Relaxed structures: Co3Sn2 with Au on 1 of 12 Co sites

The cell and atoms relaxed within their starting symmetry. The learned potential PET-MAD chose the sites of any additives.

The crystal (AuCo11Sn8), relaxed in r2SCAN:
20
Lattice="5.2208 -0.0321 0.0208 -0.0429 7.2251 0.1166 0.0313 0.1364 8.3773" pbc="T T T"
Sn 3.841 3.212 0.804
Co 3.964 0.596 0.914
Co 2.598 5.541 1.156
Co 5.119 5.538 1.153
Sn 1.393 0.654 1.273
Au 0.018 2.006 3.147
Co 3.773 4.234 3.12
Co 2.653 2.032 3.236
Sn 1.201 4.593 3.151
Sn 3.805 6.775 3.494
Sn 1.392 0.431 5.084
Co 1.445 3.001 5.287
Co 5.2 5.402 5.311
Co 2.538 5.323 5.371
Sn 4.008 3.072 5.505
Sn 3.895 6.466 7.253
Co 0.085 1.737 7.384
Co 2.614 1.75 7.377
Co 1.28 6.741 7.541
Sn 1.267 4.189 7.585
